Relaxed surfaces of GaSn2Bi (R3m)

Miller indices refer to the conventional cell with roughly a = 4.5 Å, c = 22.3 Å. A slab's termination, or an adsorbate's site, needn't be the most stable one. Unless it was free, the lattice is the bulk crystal's, which may come from another functional.

A (01-12) slab (8 Bi, 8 Ga and 16 Sn atoms), relaxed in r2SCAN+rVV10 with the first 12 atoms held:
32
Lattice="4.5556 0 0 0 15.7298 0 0 0 29.3604" pbc="T T F"
Bi 2.278 3.989 11.922
Sn 0 7.748 11.861
Bi 2.278 11.853 11.922
Sn 0 15.613 11.861
Ga 2.278 3.935 14.694
Sn 0 7.789 14.666
Ga 2.278 11.8 14.694
Sn 0 15.654 14.666
Bi 0 2.669 15.64
Sn 2.278 6.429 15.579
Bi 0 10.534 15.64
Sn 2.278 14.294 15.579
Sn 0 11.129 7.458
Sn 2.278 0.142 7.895
Ga 2.278 6.883 8.082
Sn 2.278 9.568 8.123
Bi 0 5.318 8.162
Bi 0 13.92 8.417
Sn 2.278 1.16 10.731
Ga 0 5.271 10.926
Sn 2.278 9.134 10.956
Ga 0 13.094 11.057
Ga 0 2.207 18.4
Ga 0 10.452 18.361
Sn 2.278 14.34 18.413
Sn 2.278 6.505 18.452
Sn 0 4.867 18.772
Bi 2.278 9.28 19.416
Sn 0 12.904 19.386
Bi 2.278 1.254 19.638
Ga 2.278 11.204 21.628
Sn 0 12.474 22.25

A (01-15) slab (5 Bi, 5 Ga and 10 Sn atoms), relaxed in r2SCAN+rVV10 with the first 8 atoms held:
20
Lattice="4.5556 0 0 2.2778 9.9084 0 0 0 28.0212" pbc="T T F"
Sn 4.556 0.987 11.602
Sn 4.556 9.292 11.937
Ga 2.278 4.695 13.133
Bi 4.556 3.166 13.535
Sn 4.556 8.277 14.553
Sn 2.278 6.674 14.889
Ga 4.556 2.076 16.084
Bi 2.278 0.548 16.486
Bi 4.556 7.967 7.548
Ga 2.278 9.488 7.964
Sn 2.278 3.684 8.403
Sn 4.556 2.06 8.96
Ga 4.556 7.264 10.195
Bi 2.278 5.691 10.579
Sn 2.278 5.708 17.541
Sn 4.556 4.004 17.924
Ga 4.556 9.007 18.875
Bi 2.278 7.676 19.691
Sn 2.278 1.565 19.993
Sn 4.556 3.136 20.658

A (02-21) slab (7 Bi, 7 Ga and 14 Sn atoms), relaxed in r2SCAN+rVV10 with the first 10 atoms held:
28
Lattice="4.5556 0 0 -2.2778 14.8824 0 0 0 28.4718" pbc="T T F"
Ga 0 6.948 12.15
Sn 0 9.584 12.383
Sn 2.278 3.057 13.125
Bi 2.278 5.959 13.382
Ga 2.278 14.215 14.115
Sn 0 1.968 14.348
Sn 0 10.324 15.09
Bi 0 13.226 15.347
Ga 2.278 6.6 16.08
Sn 2.278 9.235 16.313
Sn 2.278 10.531 8.187
Sn 0 3.391 8.649
Sn 0 12.219 8.745
Ga 2.278 7.959 9.012
Bi 0 6.417 9.437
Ga 0 14.687 10.193
Sn 2.278 2.552 10.27
Sn 2.278 10.732 11.154
Bi 2.278 13.676 11.457
Sn 0 2.564 17.091
Bi 0 5.555 17.193
Ga 0 13.616 18.199
Sn 2.278 1.635 18.526
Sn 2.278 9.629 19.114
Bi 2.278 12.648 19.556
Sn 0 7.899 19.721
Ga 0 5.18 20.011
Bi 2.278 3.732 20.753
